Relaxed surfaces of Hg2GeSe4 (I-4)

Miller indices refer to the conventional cell with roughly a = 5.8 Å, c = 11.4 Å. A slab's termination, or an adsorbate's site, needn't be the most stable one. Unless it was free, the lattice is the bulk crystal's, which may come from another functional.

A (101) slab (3 Ge, 6 Hg and 12 Se atoms), relaxed in r2SCAN with the first 9 atoms held:
21
Lattice="5.7604 0 0 -2.8802 6.4216 0 0 0 29.0044" pbc="T T F"
Hg 2.88 3.838 11.637
Se 1.117 1.878 12.219
Hg 0 6.403 12.924
Se -1.482 4.38 13.882
Ge 0 2.546 14.212
Se 4.644 0.549 14.867
Se 1.482 3.378 15.878
Hg 2.88 1.254 16.786
Se -1.763 5.716 17.367
Se 1.3 4.721 7.226
Hg 2.392 2.666 8.29
Se 1.277 0.412 8.672
Ge -0.033 5.173 9.073
Se -1.115 3.134 9.766
Se 1.476 5.961 10.829
Hg -0.124 3.606 17.883
Se 4.194 1.747 19.132
Ge 2.864 6.363 19.341
Se 1.796 4.28 20
Hg -0.03 5.605 20.988
Se 0.971 0.687 21.382

A (001) slab (6 Ge, 12 Hg and 24 Se atoms), relaxed in r2SCAN with the first 24 atoms held:
42
Lattice="5.7604 0 0 0 11.5209 0 0 0 31.3585" pbc="T T F"
Se 4.279 1.117 11.431
Se 1.482 4.644 11.431
Se 4.279 6.877 11.431
Se 1.482 10.404 11.431
Hg 0 2.88 12.809
Hg 0 8.641 12.809
Se 1.763 1.398 14.188
Se 3.997 4.362 14.188
Se 1.763 7.159 14.188
Se 3.997 10.122 14.188
Hg 0 0 15.679
Ge 2.88 2.88 15.679
Hg 0 5.76 15.679
Ge 2.88 8.641 15.679
Se 4.362 1.763 17.17
Se 1.398 3.997 17.17
Se 4.362 7.524 17.17
Se 1.398 9.757 17.17
Hg 2.88 0 18.549
Hg 2.88 5.76 18.549
Se 1.117 1.482 19.928
Se 4.644 4.279 19.928
Se 1.117 7.242 19.928
Se 4.644 10.039 19.928
Hg 2.878 -0.001 8.187
Se 4.626 4.384 8.337
Se 1.129 7.147 8.337
Se 1.015 1.594 8.466
Se 4.743 9.927 8.464
Ge 0.001 5.762 9.844
Ge 5.759 -0.001 9.981
Hg 3.08 3.159 9.972
Hg 2.683 8.362 9.971
Hg 2.883 8.636 21.285
Ge 5.691 0.113 21.425
Ge 0.074 5.643 21.425
Hg 2.884 2.878 21.612
Se 4.199 6.757 22.929
Se 1.57 10.517 22.925
Se 4.366 1.181 22.976
Se 1.406 4.579 22.974
Hg 0.003 8.638 23.225

A (112) slab (4 Ge, 8 Hg and 16 Se atoms), relaxed in r2SCAN with the first 10 atoms held:
28
Lattice="7.038 0 0 0 8.1465 0 0 0 27.5399" pbc="T T F"
Ge 4.681 0 11.465
Hg 4.681 4.073 11.465
Hg 1.162 6.11 11.465
Se 1.257 2.236 13.713
Se 4.833 7.888 13.826
Se 0.958 5.911 14.135
Se 4.602 4.331 14.151
Hg 2.323 0 14.787
Hg 5.842 2.037 14.787
Ge 2.323 4.073 14.787
Se 5.889 5.703 7.035
Se 6.123 2.055 7.155
Se 2.264 4.361 7.26
Ge 0.126 4.029 8.105
Hg 3.829 2.647 8.263
Hg 6.468 7.748 8.353
Se 3.628 6.322 10.355
Se 0.158 3.839 10.497
Se 6.965 0.279 10.831
Se 3.319 1.831 10.771
Se 5.949 6.449 16.966
Se 2.455 3.887 17.175
Se 2.177 0.416 17.463
Se 5.596 1.825 17.493
Hg 6.793 4.086 17.526
Hg 3.367 6.312 17.534
Ge 6.996 8.139 18.415
Se 7.005 7.891 20.578

A (121) slab (5 Ge, 10 Hg and 20 Se atoms), relaxed in r2SCAN with the first 11 atoms held:
35
Lattice="7.038 0 0 0.0342 10.7655 0 0 0 25.65" pbc="T T F"
Hg 4.715 9.232 10.842
Se 5.673 2.84 11.039
Ge 2.357 6.157 12.099
Se 4.637 6.843 12.097
Se 3.614 0.306 12.505
Hg 1.196 10.002 12.727
Se 2.51 3.874 12.753
Hg 7.038 3.082 13.356
Se 0.992 7.456 13.553
Ge 4.681 0.007 14.612
Se 6.96 0.693 14.611
Se 6.583 7.953 6.148
Hg 6.262 10.321 6.841
Se 5.901 1.889 7.499
Ge 4.846 7.372 7.532
Se 4.813 5.118 7.801
Se 3.531 9.011 8.339
Hg 2.452 4.266 9.054
Se 2.336 1.792 9.216
Ge 0.019 1.564 9.553
Se 1.372 6.428 9.883
Se 0.14 10.028 10.187
Hg 6.049 5.36 10.426
Se 6.01 4.885 15.038
Hg 3.356 4.47 15.258
Se 4.787 8.625 15.571
Se 3.303 1.425 15.991
Ge 0.041 4.786 17.206
Se 2.204 5.695 17.197
Hg 2.991 9.101 17.224
Hg 5.32 1.908 17.338
Se 0.41 2.676 18.22
Se 5.562 6.001 18.563
Hg 7.03 7.965 18.699
Se 1.458 9.889 18.979

A (103) slab (4 Ge, 8 Hg and 16 Se atoms), relaxed in r2SCAN with the first 12 atoms held:
28
Lattice="5.7604 0 0 -2.8802 10.3732 0 0 0 25.9836" pbc="T T F"
Ge 0 3.176 10.679
Se 4.279 4.931 11.303
Hg 0 7.163 11.476
Se -1.763 9.16 11.805
Hg 2.88 0.777 12.273
Se 1.482 3.07 12.539
Se 1.763 6.691 13.445
Ge 2.88 8.751 13.867
Se 4.279 0.133 14.491
Hg 0 2.364 14.663
Se 3.997 4.362 14.992
Hg 0 6.351 15.46
Se -1.314 6.06 6.961
Se -1.327 9.868 7.307
Ge -0.367 7.892 7.875
Se 1.103 3.538 8.557
Hg 2.636 1.376 8.737
Hg 2.896 5.457 9.078
Se 1.451 7.908 9.289
Se 4.707 1.061 10.235
Se -1.387 8.681 15.718
Se 1.734 1.853 16.563
Ge 2.792 3.891 17.027
Hg 2.532 8.442 17.466
Se 1.461 5.768 17.586
Hg 3.957 1.141 18.875
Se 4.192 3.596 18.884
Se 0.815 9.091 19.124

A (211) slab (10 Ge, 20 Hg and 40 Se atoms), relaxed in r2SCAN with the first 26 atoms held:
70
Lattice="10.7656 0 0 0.0447 14.0759 0 0 0 26.746" pbc="T T F"
Se 9.722 2.283 11.358
Se 9.745 9.321 11.358
Hg 5.383 1.179 11.507
Hg 5.405 8.217 11.507
Hg 1.541 2.353 12.135
Se 6.309 3.628 12.097
Hg 1.563 9.39 12.135
Se 6.331 10.666 12.097
Se 2.536 4.859 12.26
Se 2.558 11.897 12.26
Se 9.151 5.678 12.826
Se 9.173 12.716 12.826
Ge 4.623 4.7 13.392
Ge 4.646 11.738 13.392
Se 5.121 6.978 13.871
Se 5.144 14.016 13.871
Hg 0.782 5.874 14.02
Hg 0.804 12.912 14.02
Hg 7.683 0.01 14.649
Se 1.685 1.286 14.611
Hg 7.706 7.048 14.649
Se 1.708 8.324 14.611
Se 8.678 2.516 14.773
Se 8.7 9.554 14.773
Se 4.528 3.335 15.34
Se 4.55 10.373 15.34
Se 1.455 9.43 7.032
Se 1.28 2.674 7.054
Se 5.249 8.743 7.288
Se 7.646 3.193 7.582
Se 7.098 10.167 7.631
Hg 0.441 0.642 8.201
Ge 3.38 9.763 8.397
Hg 9.521 4.453 8.488
Se 3.868 5.019 8.567
Ge 2.906 3.037 8.654
Se 3.582 11.989 8.91
Hg 10.701 9.471 8.981
Hg 6.152 11.753 9.428
Hg 6.402 4.411 9.464
Se 10.525 12.781 9.507
Se 0.237 6.124 9.587
Se 7.067 0.144 9.793
Se 7.157 7.094 9.797
Se 3.033 1.221 10.118
Se 3.062 8.197 10.28
Ge 9.155 0.075 10.927
Ge 9.24 7.008 10.876
Ge 0.007 2.339 15.914
Ge 0.058 9.426 15.887
Se 0.429 4.652 16.444
Se 0.499 11.718 16.435
Hg 6.911 10.548 16.532
Hg 7.087 3.579 16.593
Hg 3.068 4.991 16.575
Hg 3.135 11.984 16.775
Se 7.603 6.086 17.197
Se 7.685 13.06 17.238
Se 3.707 7.15 17.887
Ge 5.908 0.305 18.043
Se 10.714 1.195 17.982
Se 0.328 8.342 17.998
Se 3.734 13.952 18.289
Hg 8.792 8.772 18.672
Se 6.479 2.307 18.896
Ge 5.995 6.713 18.97
Se 6.404 9.255 18.977
Hg 0.243 3.19 19.415
Hg 2.171 6.123 19.575
Se 0.582 4.999 21.057

A (110) slab (8 Ge, 16 Hg and 32 Se atoms), relaxed in r2SCAN with the first 26 atoms held:
56
Lattice="7.038 0 0 -2.3916 13.287 0 0 0 30.4329" pbc="T T F"
Hg 1.162 3.322 11.342
Hg 3.485 9.965 11.342
Se 3.614 2.248 11.542
Se -1.101 8.892 11.542
Se 4.833 5.683 13.121
Se 0.118 12.327 13.121
Hg 0 0 13.379
Ge 4.681 3.322 13.379
Hg 2.323 6.643 13.379
Ge -0.034 9.965 13.379
Se -0.078 2.686 13.637
Se 2.245 9.33 13.637
Se 3.315 2.669 15.216
Se -1.399 9.313 15.216
Hg 3.519 0 15.416
Hg -1.196 6.643 15.416
Se 1.257 5.57 15.615
Se 3.58 12.214 15.615
Se 0.152 2.361 17.194
Se 2.476 9.005 17.194
Ge 0 0 17.452
Hg 4.681 3.322 17.452
Ge 2.323 6.643 17.452
Hg -0.034 9.965 17.452
Se 4.602 6.008 17.71
Se -0.112 12.651 17.71
Se -0.576 10.261 6.69
Hg 0.306 7.968 6.876
Hg 1.577 11.539 7.075
Se 3.764 12.705 7.116
Se 1.225 5.748 7.395
Se 0.032 2.474 9.053
Se 4.659 6.192 9.099
Se 2.396 9.043 9.12
Ge 6.939 0.08 9.268
Ge 2.372 6.643 9.28
Se -0.173 12.975 9.435
Hg -0.132 10.39 9.639
Hg 4.864 3.783 9.796
Se 1.027 5.996 11.146
Se 3.236 12.637 11.121
Se 0.934 5.982 19.269
Se 3.436 12.613 19.403
Hg 3.665 9.89 19.461
Se 3.523 2.233 19.551
Hg 1.033 3.29 19.602
Se -0.97 8.844 19.724
Hg 0.651 0.039 21.089
Hg 2.716 6.547 21.107
Ge 0.203 10.291 21.296
Ge 4.52 3.068 21.538
Se 2.277 9.175 21.705
Se -0.188 2.605 21.83
Se 4.653 5.347 22.134
Se 0.429 13.034 22.351
Se 3.272 1.935 23.226

A (102) slab (5 Ge, 10 Hg and 20 Se atoms), relaxed in r2SCAN with the first 7 atoms held:
35
Lattice="5.7604 0 0 0 16.2634 0 0 0 22.7281" pbc="T T F"
Se 1.482 4.312 11.136
Hg 2.88 2.011 11.324
Se 1.763 8.04 11.314
Ge 2.88 10.142 11.324
Hg 2.88 14.208 11.324
Se 1.117 16.231 11.255
Se 1.398 11.986 11.592
Se 1.255 8.105 6.689
Se 1.561 16.034 6.7
Se 1.193 4.087 7.239
Se 1.62 12.196 7.177
Hg 2.567 1.934 7.739
Ge 2.502 14.214 7.661
Hg 2.866 6.631 7.825
Hg 0.293 8.359 9.032
Se 4.328 14.566 9.042
Se 4.003 10.118 9.231
Se 4.67 1.884 9.295
Ge 5.755 4.027 9.251
Hg 5.707 12.156 9.268
Se 4.456 5.954 9.663
Se 4.403 10.418 13.183
Hg 0.126 3.631 13.306
Se 4.158 5.921 13.254
Se 4.593 14.042 13.322
Ge 5.704 16.083 13.341
Hg 5.742 8.08 13.355
Se 4.213 1.689 13.653
Ge 2.515 5.906 14.854
Hg 2.578 10.637 14.901
Se 1.342 16.174 15.231
Se 1.712 3.899 15.473
Se 1.536 7.837 15.585
Hg 1.071 13.768 15.715
Se 0.843 11.434 16.452

A (114) slab (5 Ge, 10 Hg and 20 Se atoms), relaxed in r2SCAN with the first 14 atoms held:
35
Lattice="8.1465 0 0 4.0732 9.9653 0 0 0 25.0519" pbc="T T F"
Se 4.331 5.992 10.715
Hg 4.073 3.306 10.783
Ge 8.146 3.306 10.783
Se 7.888 5.666 10.944
Se 9.984 9.293 11.762
Hg 10.183 6.623 11.956
Se 6.309 8.871 12.059
Se 8.405 2.662 13.061
Hg 4.073 9.941 13.129
Ge 8.146 9.941 13.129
Se 3.815 2.337 13.29
Se 5.911 5.964 14.108
Hg 6.11 3.294 14.302
Se 10.382 5.542 14.405
Se 5.681 6.389 7.02
Se 4.017 0.504 7.199
Hg 8.999 8.205 7.38
Se 9.987 5.943 7.532
Hg 6.233 4.327 8.2
Hg 5.943 9.823 8.22
Ge 3.825 6.772 8.482
Se 11.785 9.094 8.797
Se 1.839 2.554 9.543
Se 6.322 2.262 9.599
Hg 8.16 6.645 15.343
Ge 4.051 6.638 15.49
Se 8.436 9.325 15.504
Se 11.803 9.01 15.68
Hg 5.998 9.867 16.079
Se 6.685 2.125 16.953
Se 2.389 2.26 17.356
Ge 8.609 3.408 17.394
Hg 5.25 4.112 17.502
Se 4.086 6.238 17.815
Se 8.249 5.535 17.972

A (215) slab (6 Ge, 12 Hg and 24 Se atoms), relaxed in r2SCAN with the first 16 atoms held:
42
Lattice="10.7656 0 0 -3.0599 10.3216 0 0 0 26.5908" pbc="T T F"
Hg 4.601 1.387 11.304
Se 5.847 7.353 11.597
Se 0.224 0.974 12.212
Se 8.425 4.385 12.168
Ge 6.142 5.059 12.16
Hg 8.443 1.734 12.589
Se -0.693 7.524 12.665
Hg 7.683 8.731 13.017
Se 1.224 4.375 13.311
Se 3.802 1.407 13.882
Ge 1.519 2.081 13.874
Se 3.306 8.318 13.926
Hg 0.759 9.078 14.303
Se 5.449 4.546 14.379
Hg 3.06 5.753 14.731
Se 7.366 1.397 15.025
Se 3.721 9.843 6.917
Se 7.622 2.995 7.687
Hg 5.216 6.568 7.787
Hg 1.629 9.965 8.161
Se 10.14 0.275 8.535
Ge 7.882 0.841 8.58
Se -1.423 6.858 8.785
Hg 7.11 8.191 9.374
Hg 8.476 4.397 9.563
Se -0.271 10.252 9.745
Se 2.157 7.308 9.961
Ge -0.055 7.905 10.436
Se 4.836 3.988 10.47
Se 7.035 0.297 10.787
Hg 2.554 5.131 11.238
Hg 7.147 6.307 15.466
Ge 4.526 9.336 15.618
Se -1.212 5.416 15.656
Se 6.884 8.875 15.656
Hg 9.436 2.817 15.868
Se 1.045 1.835 16.126
Se -0.508 8.922 16.598
Se 2.534 6.462 17.296
Ge -0.069 6.816 17.472
Se 3.533 8.579 17.687
Se -0.456 6.082 19.494

A (215) slab (9 Ge, 18 Hg and 36 Se atoms), relaxed in r2SCAN with the first 19 atoms held:
63
Lattice="10.7656 0 0 -3.0599 10.3216 0 0 0 31.7327" pbc="T T F"
Se 3.802 1.407 13.882
Ge 1.519 2.081 13.874
Se 3.306 8.318 13.926
Hg 0.759 9.078 14.303
Se 5.449 4.546 14.379
Hg 3.06 5.753 14.731
Se 7.366 1.397 15.025
Se -1.317 5.34 15.64
Se 6.884 8.751 15.596
Ge 4.601 9.425 15.588
Hg 6.902 6.1 16.017
Se 0.826 1.568 16.093
Hg 9.202 2.775 16.445
Se -0.317 8.74 16.739
Se 2.261 5.773 17.31
Ge -0.022 6.446 17.302
Se 4.825 2.361 17.354
Hg 2.278 3.122 17.731
Se 3.908 8.911 17.807
Se 3.731 9.836 6.913
Se 7.631 3 7.69
Hg 5.267 6.539 7.782
Hg 1.658 9.954 8.194
Se 10.166 0.269 8.544
Ge 7.91 0.84 8.555
Se -1.418 6.868 8.824
Hg 7.104 8.194 9.427
Hg 8.479 4.391 9.581
Se -0.215 10.254 9.807
Se 2.172 7.285 10.02
Se 4.844 3.973 10.506
Ge -0.036 7.907 10.464
Se 7.069 0.257 10.767
Hg 2.569 5.082 11.267
Hg 4.725 1.383 11.397
Se 5.819 7.391 11.621
Se 0.271 0.992 12.156
Se 8.415 4.373 12.171
Ge 6.15 5.095 12.188
Hg 8.451 1.632 12.614
Se -0.716 7.51 12.687
Hg 7.676 8.776 13.068
Se 1.164 4.388 13.321
Hg 1.592 10.148 18.189
Se 5.861 5.731 18.411
Se 7.756 9.754 18.806
Se 8.461 2.736 18.97
Ge 6.206 3.426 19.042
Se -0.708 6.006 19.53
Hg 8.426 0.079 19.842
Hg 7.599 7.214 19.787
Se 1.137 2.719 20.259
Ge 1.336 0.316 20.58
Hg 1.092 7.656 20.601
Se 0.628 10.207 20.744
Se 3.44 6.668 20.8
Hg 3.296 4.01 21.021
Se 5.715 3.172 21.289
Se 3.972 10.169 21.947
Se 7.137 7.809 22.36
Ge 4.514 7.997 22.654
Se -2.766 9.995 22.65
Se 4.216 7.186 24.66

A (321) slab (7 Ge, 14 Hg and 28 Se atoms), relaxed in r2SCAN with the first 17 atoms held:
49
Lattice="7.038 0 0 2.289 17.1009 0 0 0 24.8497" pbc="T T F"
Hg 3.485 10.164 10.652
Ge 4.681 3.226 11.048
Se 8.07 11.159 11.101
Se 6.012 14.071 11.406
Se 2.401 3.782 11.45
Hg 2.323 6.452 11.839
Se 6.851 7.447 11.817
Hg 5.808 16.616 12.235
Ge 7.004 9.678 12.63
Se 1.066 0.51 12.684
Se 6.046 3.422 12.988
Se 4.725 10.234 13.032
Hg 4.646 12.905 13.422
Se 2.137 13.899 13.4
Hg 5.842 5.967 13.817
Ge 2.289 16.131 14.213
Se 3.39 6.962 14.266
Se 2.295 5.45 6.691
Ge 2.157 7.937 7.464
Se 5.599 15.068 7.609
Se 6.782 7.977 7.681
Se 0.801 0.936 7.751
Hg 1.258 3.356 7.755
Hg 4.279 5.181 8.153
Hg 7.855 14.774 8.516
Se 4.55 11.556 8.644
Hg 6.853 9.992 9.123
Ge 4.724 13.781 9.388
Se 6.108 4.571 9.669
Se 3.34 7.694 9.73
Se 2.644 14.597 10.142
Hg 0.41 0.58 10.19
Se 4.572 0.991 10.277
Se 1.375 10.008 14.495
Se 6.986 16.561 14.626
Hg 4.444 2.115 14.694
Se 2.012 3.202 14.708
Hg 8.272 12.64 15.525
Ge 2.527 5.273 15.682
Se 5.649 13.237 15.971
Hg 7.173 8.549 16.212
Se 7.34 5.956 16.334
Se 3.321 16.577 16.251
Hg 7.27 2.035 16.357
Ge 4.561 11.463 17.016
Se 4.9 2.745 17.406
Se 4.197 4.987 17.466
Se 2.437 11.835 17.716
Se 5.387 9.533 17.854

A (100) slab (4 Ge, 8 Hg and 16 Se atoms), relaxed in r2SCAN:
28
Lattice="5.7604 0 0 0 11.479 0 0 0 25.7443" pbc="T T F"
Se 0.948 4.45 6.746
Se 4.166 7.158 7.422
Hg 2.987 4.224 8.084
Ge 5.744 5.886 8.362
Se 1.614 7.188 9.633
Hg 0.006 11.421 9.693
Se 4.757 4.167 9.883
Se 3.925 9.786 9.925
Se 1.888 1.46 10.056
Hg 2.935 5.507 11.326
Hg 5.719 8.091 11.376
Ge 2.891 11.327 11.495
Se 4.469 1.323 12.528
Se 1.204 4.127 12.849
Se 1.677 9.866 12.895
Se 4.171 7.062 13.216
Ge 5.75 5.588 14.249
Hg 2.921 2.351 14.368
Hg 5.705 11.247 14.418
Se 0.993 7.199 15.688
Se 4.715 4.047 15.819
Se 3.883 9.907 15.861
Se 1.267 1.449 16.112
Hg 2.874 5.681 16.051
Ge 2.897 0.147 17.382
Hg 5.653 9.964 17.66
Se 4.475 1.419 18.322
Se 1.932 10.189 18.999

A (125) slab (6 Ge, 12 Hg and 24 Se atoms), relaxed in r2SCAN with the first 17 atoms held:
42
Lattice="10.7656 0 0 3.0599 10.3216 0 0 0 24.4561" pbc="T T F"
Se 7.588 1.512 10.53
Hg 12.284 5.956 10.498
Se 9.7 5.215 10.742
Se 12.429 8.609 10.978
Ge 3.06 2.284 11.355
Se 0.972 1.145 11.456
Hg 5.36 5.609 11.783
Se 2.964 4.49 12.244
Hg 7.661 8.934 12.212
Se 5.077 8.193 12.456
Se 4.745 1.265 12.692
Ge 9.202 5.262 13.069
Se 7.114 4.123 13.17
Hg 11.503 8.587 13.497
Hg 10.743 1.591 13.926
Se 9.106 7.468 13.958
Se 8.159 0.849 14.17
Hg 9.412 0.996 7.165
Se 10.687 3.049 7.303
Se 11.006 9.346 7.308
Se 2.487 5.563 7.98
Se 4.488 8.936 7.97
Ge 4.376 6.701 8.366
Hg 6.749 9.843 8.909
Se 3.483 2.172 8.992
Se 6.336 5.677 9.125
Hg 5.944 3.078 9.343
Ge 10.694 9.623 9.622
Hg 10.353 2.744 9.842
Se 8.644 8.358 9.786
Se 10.892 4.28 14.515
Ge 4.447 8.176 14.785
Se 2.384 7.117 14.911
Hg 3.664 1.637 15.039
Se 1.363 0.084 15.609
Se 5.972 7.014 16.149
Ge 7.066 0.882 16.211
Hg 9.135 3.658 16.155
Hg 4.444 5.078 16.407
Se 8.394 9.899 16.543
Se 2.955 3.203 16.878
Se 7.452 2.661 17.646
